Relaxed structures: amorphous SiO2/HfO2 with an oxide layer of 50% Tm and 50% W

Each slab has the added oxide between SiO2 below and HfO2 above. Learned potentials melted, quenched and relaxed it. DFT then relaxed only its middle, for up to 12 steps.

A slab (Hf24O114Si24Tm4W4), relaxed in r2SCAN:
170
Lattice="10.5 0 0 0 10.5 0 0 0 30" pbc="T T F"
O 6.931 1.698 5.166
O 6.355 4.455 5.395
O 7.755 9.486 5.39
O 8.863 3.273 5.515
O 6.727 7.056 5.665
Si 7.271 3.165 5.81
O 9.401 7.14 5.753
Si 6.895 0.259 5.967
O 0.881 2.665 6.003
O 5.298 10.439 5.97
O 4.234 6.1 6.08
Si 8.002 7.991 6.052
Si 5.842 5.8 6.211
O 1.516 6.285 6.218
O 3.029 1.208 6.588
O 3.01 3.944 6.61
Si 10.006 3.238 6.652
Si 2.876 5.554 6.803
Si 10.464 6.344 6.759
Si 2.219 2.569 6.922
O 10.113 4.796 7.098
Si 4.367 0.51 7.173
O 7.133 3.147 7.422
O 7.339 0.576 7.526
O 8.03 8.326 7.636
O 6.109 5.636 7.798
O 9.803 2.257 7.97
O 5.075 1.674 8.075
O 4.183 9.731 8.135
O 10.271 7.116 8.183
Si 6.678 1.872 8.293
O 2.779 5.827 8.403
O 1.797 2.549 8.502
Si 8.895 7.682 8.841
Si 0.349 2.335 9.184
Si 6.807 5.547 9.285
O 2.326 8.222 9.304
O 7.973 6.629 9.563
Si 3.537 9.277 9.559
Si 2.248 6.652 9.739
O 7.119 1.538 9.818
O 7.601 4.205 9.785
O 9.356 8.893 9.767
O 0.452 0.953 9.974
O 10.283 3.529 10.103
O 5.641 5.898 10.315
O 4.742 8.501 10.336
O 0.802 6.305 10.419
O 2.901 10.487 10.471
Si 8.85 3.865 10.807
O 3.278 6.464 10.996
Si 1.459 0.404 11.12
Si 4.796 7.042 11.069
Si 9.64 9.189 11.311
Si 7.596 1.206 11.357
O 8.446 2.578 11.709
O 9.209 5.159 11.707
O 0.676 9.595 11.668
O 8.628 10.419 11.664
Si 10.365 6.296 11.757
O 9.6 7.714 12.037
O 6.363 0.952 12.321
O 1.482 1.488 12.317
O 5.465 7.245 12.511
O 0.824 5.902 12.996
Si 6.001 7.957 13.862
O 7.557 8.309 13.968
O 3.241 6.094 14.133
Tm 5.637 0.736 14.233
Hf 1.109 1.861 14.217
O 6.899 2.874 14.284
O 2.595 3.209 14.258
Si 1.65 6.345 14.286
O 1.663 8.013 14.279
O 5.107 9.21 14.3
O 2.432 0.171 14.508
O 9.757 2.648 14.695
O 10.445 0.042 14.799
O 5.773 6.697 15.002
W 8.2 3.35 15.318
O 8.41 5.111 15.295
Si 4.342 5.869 15.267
Tm 8.623 9.409 15.337
W 1.374 9.466 15.308
O 4.625 4.299 15.398
O 1.022 5.809 15.635
O 7.133 0.424 15.783
O 4.455 1.608 15.897
W 3.329 2.946 15.966
O 10.296 8.325 16.203
O 1.738 2.106 16.282
Tm 9.762 6.164 16.704
O 4.085 6.5 16.74
O 7.627 2.898 16.986
O 7.178 8.518 16.995
O 1.895 9.587 16.995
Hf 5.967 6.977 17.249
O 3.468 3.78 17.635
O 10.146 4.368 17.675
O 9.007 10.241 17.697
Hf 7.093 10.404 17.699
O 7.116 5.509 17.781
O 4.877 9.696 18.015
Tm 0.212 9.116 18.372
Hf 7.304 3.77 18.841
O 9.623 7.289 18.774
O 5.613 2.273 19.052
O 5.182 7.432 19.097
O 8.923 2.356 19.198
O 2.353 7.925 19.172
Hf 10.489 3.706 19.4
W 3.928 9.062 19.382
O 1.885 2.78 19.49
Hf 3.896 3.555 19.517
O 2.723 10.445 19.52
O 7.301 0.129 19.868
O 5.753 4.592 19.948
O 8.62 4.721 20.055
O 0.146 0.045 20.176
O 0.542 5.343 20.405
O 3.434 5.236 20.497
Hf 9.18 6.567 20.57
Hf 8.954 1.069 20.672
Hf 1.771 1.235 20.73
Hf 5.724 1.175 20.738
Hf 1.985 6.669 20.741
O 4.897 9.822 20.696
Hf 5.419 6.36 20.777
O 3.814 2.155 21.139
O 7.265 7.217 21.127
O 7.289 2.294 21.311
O 0.109 2.372 21.28
O 0.274 7.726 21.287
O 3.799 7.678 21.258
O 2.011 1.15 22.89
O 9.009 1.144 22.887
O 5.514 1.15 22.889
O 2.005 6.399 22.887
O 5.512 6.401 22.885
O 9.014 6.394 22.885
O 2.012 3.675 23.078
O 5.511 3.676 23.076
O 9.011 3.67 23.081
O 2.011 8.925 23.079
O 5.511 8.927 23.076
O 9.013 8.921 23.078
Hf 0.261 2.556 23.37
Hf 3.761 2.559 23.37
Hf 7.26 2.557 23.372
Hf 0.261 7.805 23.371
Hf 3.76 7.811 23.368
Hf 7.26 7.808 23.366
Hf 2.011 5.143 24.469
Hf 5.511 5.144 24.466
Hf 9.011 5.142 24.47
Hf 2.011 10.392 24.471
Hf 5.512 10.393 24.47
Hf 9.011 10.39 24.47
O 0.259 1.182 24.842
O 3.761 1.184 24.841
O 7.261 1.184 24.846
O 0.258 6.432 24.846
O 3.759 6.434 24.837
O 7.26 6.435 24.837
O 0.262 3.991 24.896
O 3.762 3.994 24.896
O 7.258 3.994 24.896
O 0.262 9.241 24.898
O 3.762 9.242 24.897
O 7.26 9.242 24.893

A slab (Hf24O114Si24Tm4W4), relaxed in r2SCAN:
170
Lattice="10.5 0 0 0 10.5 0 0 0 30" pbc="T T F"
O 0.493 5.216 5.193
O 2.573 7.153 5.381
O 10.473 7.84 5.636
O 10.097 2.412 5.797
Si 1.056 6.641 5.819
O 5.292 7.533 5.901
O 3.752 9.564 5.933
O 7.954 8.522 6.046
Si 0.107 3.94 6.185
Si 3.743 7.962 6.233
O 7.368 5.939 6.261
O 5.491 1.182 6.4
Si 6.806 7.455 6.517
O 10.063 10.273 6.523
Si 9.496 8.738 6.589
O 2.925 1.389 6.672
Si 4.159 0.345 6.825
O 8.011 1.134 6.933
Si 9.605 1.288 6.905
O 1.523 3.655 6.889
O 6.892 3.44 7.054
O 9.396 4.462 7.123
Si 6.64 1.864 7.331
Si 7.82 4.749 7.286
O 1.114 6.364 7.411
Si 2.595 2.684 7.563
O 3.295 7.754 7.798
O 3.906 3.559 7.882
O 6.683 7.696 8.128
O 9.544 8.254 8.15
O 10.08 1.79 8.399
O 5.128 5.672 8.35
O 4.412 10.347 8.362
Si 2.109 6.927 8.543
O 7.615 5.301 8.805
O 6.284 1.548 8.896
O 2.072 2.208 8.999
Si 4.027 4.717 9.003
Si 6.416 6.373 9.013
O 2.707 5.634 9.248
Si 0.551 2.351 9.514
O 1.343 8.02 9.461
Si 5.301 0.43 9.614
O 0.268 3.92 9.583
Si 10.228 7.816 9.585
O 10.208 6.272 10.115
O 5.961 9.541 10.166
O 4.213 4.198 10.512
O 6.214 6.927 10.535
Si 0.238 4.918 10.815
O 9.55 8.617 10.815
O 4.66 1.107 10.9
O 0.227 1.703 10.93
Si 6.064 8.397 11.269
O 1.705 4.888 11.569
Si 3.274 4.588 11.794
O 9.691 4.353 11.914
Si 8.814 8.185 12.21
O 7.332 8.797 12.186
O 2.135 0.591 12.315
Si 0.744 1.332 12.401
O 8.62 6.604 12.363
O 4.844 8.318 12.37
O 3.959 5.884 12.511
Tm 3.972 1.302 12.816
O 3.717 3.444 12.857
Si 8.624 5.084 12.859
O 7.17 4.463 12.966
O 9.997 0.639 13.169
O 0.988 2.669 13.364
Si 4.21 7.236 13.418
O 9.6 8.642 13.519
Tm 5.384 4.495 13.984
O 2.863 7.878 14.029
Si 10.159 9.961 14.262
O 9.236 5.087 14.437
O 5.082 6.595 14.611
O 1.229 9.733 14.555
O 5.335 2.106 14.74
O 2.925 1.659 14.897
W 1.355 2.834 15.17
O 1.508 4.529 15.288
O 7.95 7.483 15.514
W 1.947 8.31 15.65
O 9.426 10.219 15.677
W 8.26 5.801 15.832
O 10.336 2.292 15.884
O 6.666 5.065 15.9
O 0.367 7.585 15.933
O 4.3 4.167 15.954
W 4.247 2.408 16.174
O 2.988 7.165 16.61
O 2.223 9.632 16.895
O 2.421 2.583 16.981
O 7.713 2.587 17.103
Tm 4.76 6.045 17.093
Hf 9.069 1.216 17.23
Tm 9.2 8.541 17.172
O 8.808 5.959 17.52
O 7.654 10.112 17.535
O 5.08 1.938 17.671
O 10.13 10.143 18.437
O 3.39 5.159 18.47
O 10.281 2.185 18.55
O 5.896 4.685 18.641
O 5.688 7.334 18.633
O 0.511 7.771 18.774
Hf 1.643 9.607 18.848
Hf 1.722 2.886 18.918
Hf 6.877 2.879 18.902
O 0.783 4.728 18.967
O 8.218 8.026 19.084
Hf 2.043 6.364 19.323
Hf 7.325 6.109 19.354
O 3.076 8.292 19.37
O 1.773 0.935 19.476
O 8.098 1.303 19.535
O 8.267 4.188 19.517
Hf 7.353 9.875 19.498
Hf 10.137 0.895 20.307
O 3.079 3.183 20.289
Hf 4.515 4.438 20.406
Hf 4.72 7.804 20.428
Hf 9.965 4.594 20.492
Hf 9.822 8.013 20.513
O 5.944 2.971 20.736
O 5.819 9.503 20.694
O 3.433 6.205 20.804
O 8.759 6.273 20.761
O 0.778 9.585 20.842
O 8.787 9.766 20.849
O 0.395 2.772 20.898
O 6.037 6.212 20.913
O 0.737 6.3 20.938
O 4.78 0.983 22.566
O 10.031 0.98 22.562
O 4.781 4.487 22.568
O 10.032 4.481 22.558
O 4.78 7.983 22.569
O 10.029 7.98 22.559
O 2.06 0.979 22.766
O 7.31 0.979 22.752
O 2.062 4.478 22.762
O 7.311 4.479 22.753
O 2.061 7.981 22.764
O 7.307 7.977 22.76
Hf 0.948 2.729 23.047
Hf 6.196 2.729 23.044
Hf 0.948 6.229 23.044
Hf 0.947 9.728 23.047
Hf 6.195 9.729 23.046
Hf 6.193 6.227 23.051
Hf 8.781 0.977 24.144
Hf 8.784 4.476 24.143
Hf 8.784 7.976 24.145
Hf 3.535 0.979 24.154
Hf 3.533 4.479 24.155
Hf 3.533 7.979 24.156
O 4.831 2.732 24.52
O 10.079 2.732 24.518
O 4.83 6.23 24.53
O 10.079 6.226 24.515
O 4.832 9.732 24.524
O 10.08 9.725 24.518
O 2.388 2.729 24.579
O 7.637 2.727 24.567
O 2.387 6.23 24.575
O 7.638 6.225 24.573
O 2.389 9.73 24.578
O 7.639 9.73 24.568

A slab (Hf24O114Si24Tm4W4), relaxed in r2SCAN:
170
Lattice="10.5 0 0 0 10.5 0 0 0 30" pbc="T T F"
O 1.396 0.926 5.288
O 4.021 1.155 5.33
O 2.792 8.955 5.335
O 6.609 2.054 5.483
O 0.823 3.657 5.593
Si 2.76 0.124 5.748
O 9.337 1.757 5.735
O 4.261 6.503 5.785
O 4.731 3.863 5.858
Si 0.438 2.083 5.978
Si 5.057 2.26 6.016
O 1.676 6.366 6.182
Si 2.963 7.455 6.165
O 9.622 5.495 6.394
Si 7.914 2.068 6.488
Si 0.707 5.04 6.532
Si 5.08 5.308 6.583
O 6.716 5.609 6.596
O 8.079 3.522 7.192
Si 8.201 5.135 7.165
O 2.84 0.066 7.367
O 0.707 1.94 7.56
O 5.08 1.998 7.629
O 3.342 8.028 7.642
O 7.493 1.018 7.679
O 5.368 9.921 7.942
O 1.086 4.467 8.044
O 4.499 5.243 8.112
Si 3.788 9.513 8.136
Si 6.01 0.874 8.358
O 8.447 5.785 8.622
Si 0.792 3.009 8.763
O 9.887 2.846 9.564
Si 3.958 5.717 9.593
O 3.396 9.808 9.638
O 2.112 2.674 9.678
O 2.449 6.279 9.715
O 6.198 0.823 9.943
O 10.499 6.848 9.873
Si 9.053 6.151 10.061
O 4.916 6.759 10.418
O 3.934 4.429 10.526
Si 1.348 6.828 10.782
Si 3.175 3.066 10.861
Si 9.057 3.187 10.934
O 9.026 4.794 10.944
O 8.166 7.221 10.89
O 7.5 2.671 11.103
Si 3.1 9.409 11.127
Si 6.101 1.769 11.243
O 4.526 2.206 11.154
O 1.917 8.307 11.209
O 4.514 8.951 11.788
O 2.557 0.235 11.9
Si 4.921 7.375 11.932
O 10.029 2.601 12.112
O 0.957 6.026 12.127
O 2.231 3.201 12.172
Si 7.914 7.26 12.488
O 0.098 10.095 12.646
O 6.133 1.05 12.697
O 6.322 7.075 12.659
O 3.698 6.883 12.919
Si 0.874 2.893 12.986
Si 1.548 0.1 13.141
O 8.287 8.739 13.09
O 8.86 6.165 13.256
Si 9.728 9.204 13.68
O 1.268 1.532 13.865
O 0.115 7.893 13.927
O 0.471 4.118 13.951
W 0.145 5.997 14.001
O 2.282 9.441 14.107
Si 5.92 1.468 14.247
O 6.177 3.089 14.313
W 3.115 7.824 14.488
O 1.95 6.372 14.628
O 4.829 8.287 14.749
O 4.421 1.311 14.932
O 5.223 5.699 15.032
O 6.915 0.61 15.142
O 9.545 9.981 15.07
O 10 5.893 15.647
W 6.146 4.34 15.722
O 7.891 4.534 15.942
O 7.46 7.505 15.97
Hf 7.654 9.568 16.096
O 2.441 3.011 16.417
O 3.155 7.707 16.382
W 3.575 1.72 16.602
Hf 5.313 7.289 16.638
O 2.481 0.268 16.662
O 5.336 3.04 16.825
Tm 0.26 0.52 16.977
Hf 8.55 6.318 17.196
O 5.966 9.146 17.2
O 5.985 5.442 17.361
O 8.889 10.156 17.456
O 10.003 7.463 17.809
O 3.807 1.843 18.388
Tm 2.573 8.63 18.428
O 0.46 1.989 18.487
O 4.508 7.341 18.554
O 0.684 9.827 18.712
O 7.53 2.414 18.824
O 7.962 5.015 18.778
O 7.555 7.548 18.755
O 0.554 4.825 18.888
Tm 2.247 3.513 19.006
Hf 6.003 3.75 18.975
O 4.098 4.601 19.011
O 4.12 9.894 19.035
Tm 9.41 3.408 19.248
Hf 9.278 8.873 19.163
Hf 5.864 8.854 19.373
O 7.551 10.009 19.438
O 2.273 7.193 19.958
O 5.569 2.188 20.338
Hf 4.071 6.115 20.333
Hf 0.631 0.752 20.427
Hf 3.942 0.837 20.463
Hf 7.398 1.157 20.49
O 2.273 2.051 20.522
Hf 0.628 6.039 20.462
Hf 7.679 6.224 20.471
O 9.479 7.275 20.483
O 9.338 1.877 20.684
O 6.051 4.812 20.725
O 5.843 7.33 20.725
O 2.354 4.845 20.916
O 9.664 9.853 20.907
O 2.312 10.044 20.934
O 9.342 4.784 20.962
O 5.721 10.174 20.989
O 0.61 0.703 22.561
O 4.12 0.703 22.563
O 7.609 0.704 22.564
O 0.614 5.954 22.561
O 4.118 5.952 22.562
O 7.612 5.954 22.562
O 0.614 3.423 22.75
O 4.116 3.422 22.752
O 7.618 3.424 22.754
O 0.61 8.674 22.765
O 4.113 8.674 22.762
O 7.608 8.673 22.763
Hf 2.365 4.537 23.039
Hf 5.866 4.54 23.039
Hf 9.365 4.538 23.041
Hf 2.361 9.785 23.046
Hf 9.358 9.787 23.048
Hf 5.861 9.79 23.051
Hf 0.612 1.951 24.144
Hf 4.114 1.951 24.146
Hf 7.614 1.952 24.148
Hf 0.61 7.197 24.151
Hf 4.112 7.198 24.151
Hf 7.608 7.198 24.152
O 2.362 0.651 24.517
O 5.862 0.655 24.527
O 9.359 0.652 24.52
O 2.361 5.898 24.517
O 5.863 5.9 24.521
O 9.362 5.9 24.519
O 2.363 3.093 24.564
O 5.864 3.098 24.565
O 9.366 3.096 24.57
O 2.361 8.341 24.573
O 5.859 8.345 24.579
O 9.358 8.342 24.575

A slab (Hf24O114Si24Tm4W4), relaxed in r2SCAN:
170
Lattice="10.5 0 0 0 10.5 0 0 0 30" pbc="T T F"
O 1.267 0.123 5.271
O 2.345 2.781 5.443
O 0.49 7.967 5.376
O 6.557 0.323 5.466
O 9.202 10.196 5.512
O 3.813 0.568 5.583
O 9.549 5.747 5.764
Si 0.176 9.542 5.843
Si 2.338 1.19 5.901
O 1.743 5.409 5.929
O 5.148 8.707 5.872
O 7.135 4.186 6.089
Si 5.132 10.328 6.129
O 4.388 4.452 6.157
Si 0.481 6.482 6.162
O 7.004 6.656 6.185
Si 2.765 4.144 6.298
Si 7.849 10.387 6.397
Si 8.097 5.47 6.465
Si 6.256 7.944 6.804
Si 5.749 4.013 6.98
O 7.51 8.94 7.067
O 1.971 1.234 7.484
O 5.652 2.505 7.534
O 0.181 9.492 7.458
O 7.8 0.941 7.658
O 0.517 6.892 7.736
O 5.297 0.058 7.754
O 2.685 3.723 7.869
O 8.501 5.274 8.04
O 5.387 7.601 8.134
Si 6.307 1.23 8.306
O 5.978 4.854 8.37
Si 0.326 8.301 8.526
Si 2.272 2.344 8.614
Si 5.713 6.302 9.118
O 9.326 7.805 9.1
Si 8.644 6.344 9.316
O 0.956 2.873 9.438
O 3.254 1.646 9.71
O 9.894 0.571 9.794
O 7.128 6.629 9.831
O 1.147 8.764 9.824
O 6.221 1.423 9.856
O 8.371 2.864 10.019
O 4.543 6.224 10.22
W 10.03 2.163 10.343
O 9.392 5.552 10.525
Si 7.016 2.385 10.844
O 4.73 10.035 10.895
Si 3.592 0.72 11.038
O 6.275 3.773 11.13
Si 1.083 9.243 11.436
O 2.221 10.457 11.482
Si 4.281 6.381 11.818
O 7.315 1.493 12.138
O 4.253 1.757 12.139
O 10.191 2.109 12.093
Si 9.295 5.775 12.14
O 10.234 9.84 12.076
O 2.874 5.707 12.206
O 1.427 7.886 12.246
Si 5.189 9.198 12.224
O 4.221 7.922 12.291
O 6.713 8.635 12.358
O 8.877 7.289 12.502
Si 6.517 4.495 12.572
O 5.562 5.772 12.616
O 8.113 4.787 12.727
O 0.275 5.492 12.7
Si 1.605 6.441 12.964
Tm 8.934 0.516 13.163
Si 7.801 8.039 13.44
O 5.017 10.234 13.457
O 5.977 3.391 13.632
W 5.362 1.608 13.751
O 8.298 9.328 14.299
O 1.865 6.509 14.528
O 6.825 1.07 14.622
O 7.344 6.994 14.601
O 2.323 9.818 14.86
O 4.131 1.935 14.998
O 9.592 6.27 15.94
Si 8.064 6.675 16.062
O 4.916 7.114 16.095
O 4.724 9.844 16.195
Tm 6.928 9.849 16.184
O 4.725 4.287 16.399
Tm 1.113 6.268 16.413
W 2.987 9.769 16.426
Hf 3.29 2.886 16.661
O 7.13 5.439 16.695
O 2.002 4.308 16.947
O 2.425 0.979 17.034
O 7.748 7.981 16.995
O 2.256 8.149 17.045
O 7.821 0.867 17.081
W 5.278 5.833 17.148
O 3.841 5.984 18.418
O 3.7 2.776 18.58
O 3.592 9.764 18.737
O 9.002 2.744 18.821
O 1.242 6.281 18.821
O 6.238 6.345 18.806
O 6.344 9.675 18.76
O 6.384 2.739 18.891
O 8.923 6.361 18.876
Hf 7.776 1.091 19.005
O 8.883 9.724 18.952
O 1.131 9.783 19.004
O 1.249 2.732 19.064
Tm 7.789 4.483 19.071
Hf 2.33 4.481 19.186
Hf 2.336 8.111 19.201
Hf 7.784 8.064 19.189
Hf 2.361 0.971 19.276
Hf 5.105 9.757 20.31
Hf 5.128 2.739 20.391
Hf 10.228 2.76 20.439
Hf 10.243 6.271 20.431
O 3.902 7.9 20.445
O 3.91 1.04 20.538
O 3.869 4.484 20.521
Hf 5.049 6.195 20.478
Hf 10.204 9.786 20.481
O 9.15 1.034 20.674
O 9.199 4.526 20.689
O 6.401 0.954 20.815
O 6.419 7.99 20.832
O 9.142 8.005 20.768
O 1.174 0.972 20.92
O 1.198 4.596 20.855
O 6.396 4.552 20.853
O 1.179 7.978 20.861
O 0.035 2.755 22.542
O 5.281 2.761 22.547
O 0.026 6.259 22.546
O 5.278 6.255 22.532
O 0.028 9.75 22.548
O 5.281 9.751 22.541
O 2.559 2.754 22.741
O 7.807 2.758 22.735
O 2.552 6.255 22.734
O 7.805 6.258 22.745
O 2.556 9.753 22.735
O 7.806 9.759 22.748
Hf 1.444 1.004 23.027
Hf 6.694 1.008 23.031
Hf 1.442 4.504 23.025
Hf 6.691 4.508 23.026
Hf 1.438 8.005 23.029
Hf 6.693 8.007 23.026
Hf 4.027 2.755 24.13
Hf 9.278 2.757 24.124
Hf 4.029 6.254 24.117
Hf 9.276 6.256 24.133
Hf 4.027 9.752 24.123
Hf 9.279 9.756 24.135
O 0.072 1.006 24.497
O 5.32 1.004 24.498
O 0.071 4.508 24.497
O 5.321 4.511 24.498
O 0.07 8.007 24.507
O 2.88 8.005 24.55
O 5.32 8.001 24.494
O 2.881 1.003 24.554
O 8.132 1.013 24.559
O 2.88 4.506 24.551
O 8.13 4.505 24.555
O 8.129 8.008 24.56

A slab (Hf24O114Si24Tm4W4), relaxed in r2SCAN:
170
Lattice="10.5 0 0 0 10.5 0 0 0 30" pbc="T T F"
O 7.506 3.908 5.173
O 5.923 6.235 5.363
O 10.264 2.8 5.451
Si 6.281 4.722 5.935
Si 8.931 3.667 5.96
O 4.933 3.802 6.007
O 3.517 6.931 5.992
O 5.306 8.948 6.005
O 1.143 0.468 6.081
O 2.437 2.69 6.087
Si 5.055 7.336 6.229
O 4.754 1.205 6.299
O 9.44 5.187 6.269
Si 0.943 2.064 6.366
O 1.452 8.335 6.487
Si 3.985 2.627 6.636
O 1.377 5.684 6.812
Si 2.263 7.018 6.995
Si 4.836 10.209 6.964
Si 1.723 9.815 7.066
O 8.547 2.899 7.342
O 6.855 5.044 7.424
O 3.308 9.922 7.391
Si 10.419 5.594 7.491
O 5.298 7.05 7.816
O 0.447 2.175 7.936
O 3.798 2.827 8.24
O 10.167 6.987 8.267
O 5.816 10.239 8.269
Si 6.586 6.3 8.408
Si 9.658 3 8.521
O 7.691 7.498 8.473
O 1.031 9.946 8.488
O 2.628 7.058 8.576
O 10.247 4.505 8.673
Si 9.082 7.577 9.299
O 3.705 0.349 9.725
Si 3.794 2.019 9.659
Si 5.362 0.247 9.768
O 6.169 5.775 9.858
O 9.636 8.986 9.872
O 9.284 2.588 10.034
Si 0.688 9.508 9.963
O 5.419 1.89 10.053
Si 2.365 6.973 10.157
O 2.546 2.47 10.6
O 1.209 5.921 10.617
O 9.037 6.598 10.575
O 1.739 8.423 10.565
O 0.79 0.31 10.87
O 3.74 6.544 10.867
O 6.03 9.869 10.938
Si 5.282 6.062 11.193
Si 10.291 6.006 11.405
Si 1.576 1.53 11.553
Si 9.444 2.999 11.639
O 9.821 4.571 11.878
O 5.931 7.407 11.878
O 5.385 4.76 12.084
O 0.368 2.365 12.201
Si 5.747 8.948 12.252
O 8.101 2.687 12.415
O 2.583 0.9 12.67
O 0.037 7.045 12.655
O 4.219 9.254 12.736
O 1.617 9.012 13.307
Si 2.939 9.994 13.354
Tm 6.685 3.848 13.494
O 6.762 9.288 13.49
W 0.243 8.131 14.182
O 9.254 9.131 14.153
O 5.925 6.028 14.329
O 8.277 4.687 14.567
O 3.155 10.23 14.928
O 5.337 2.806 15.044
O 10.485 6.502 15.07
W 7.494 9.17 15.272
Tm 1.508 4.905 15.396
O 3.746 5.022 15.436
W 4.996 6.588 15.688
O 2.525 2.917 15.802
O 3.461 7.711 15.839
O 6.012 8.261 15.815
O 1 8.559 15.829
Si 4.062 3.413 15.866
O 10.419 3.604 15.869
Si 8.869 4.185 15.935
O 7.24 0.248 15.977
O 8.043 2.866 16.433
O 8.56 8.235 16.386
W 2.97 9.453 16.645
O 1.694 0.162 17.142
Hf 6.407 2.144 17.119
O 8.819 5.342 17.123
O 5.56 5.803 17.121
O 4.503 10.274 17.105
Hf 10.172 7.037 17.238
O 1.223 5.697 17.276
Tm 0.915 2.284 17.369
O 4.698 3.261 17.365
O 2.895 8.706 18.384
O 0.031 8.514 18.609
O 6.368 0.878 18.737
O 2.346 3.184 18.701
O 6.877 3.363 18.752
O 10.458 1.016 18.892
O 10.162 3.567 18.872
Tm 5.02 4.77 19.116
O 3.133 5.875 19.138
O 10.052 6.146 19.148
O 6.819 6.026 19.186
O 3.086 0.658 19.339
Hf 8.428 4.768 19.296
Hf 1.322 4.856 19.344
Hf 1.285 10.046 19.29
Hf 4.804 10.211 19.264
O 5.017 8.418 20.077
O 8.338 8.516 20.438
Hf 6.729 2.044 20.536
O 4.774 3.127 20.479
Hf 3.178 7.274 20.544
Hf 10.058 2.145 20.571
Hf 2.922 2.288 20.574
Hf 6.765 7.351 20.636
Hf 10.088 7.591 20.59
O 1.498 8.609 20.729
O 8.36 3.384 20.766
O 1.29 3.439 20.938
O 5.134 0.612 21.022
O 1.276 0.809 21.044
O 8.388 0.904 21.018
O 1.402 6.104 21.004
O 8.483 6.03 21.065
O 4.884 6.079 21.055
O 10.155 1.95 22.691
O 3.153 1.951 22.69
O 6.654 1.955 22.69
O 3.152 7.198 22.674
O 6.65 7.202 22.673
O 10.156 7.199 22.677
O 3.153 4.669 22.875
O 6.655 4.673 22.877
O 10.157 4.669 22.872
O 3.153 9.924 22.881
O 6.655 9.927 22.884
O 10.153 9.923 22.881
Hf 1.403 0.537 23.173
Hf 4.903 0.537 23.172
Hf 8.405 0.539 23.174
Hf 1.406 5.785 23.156
Hf 4.903 5.785 23.155
Hf 8.407 5.785 23.153
Hf 3.154 3.2 24.272
Hf 6.655 3.203 24.272
Hf 10.156 3.203 24.271
Hf 3.152 8.444 24.263
Hf 6.653 8.445 24.263
Hf 10.153 8.447 24.264
O 1.407 1.904 24.649
O 4.905 1.903 24.648
O 8.405 1.905 24.649
O 1.407 7.149 24.633
O 4.902 7.148 24.631
O 8.402 7.15 24.627
O 1.404 4.347 24.69
O 4.903 4.346 24.688
O 8.407 4.348 24.687
O 1.401 9.591 24.694
O 4.902 9.589 24.692
O 8.404 9.591 24.696
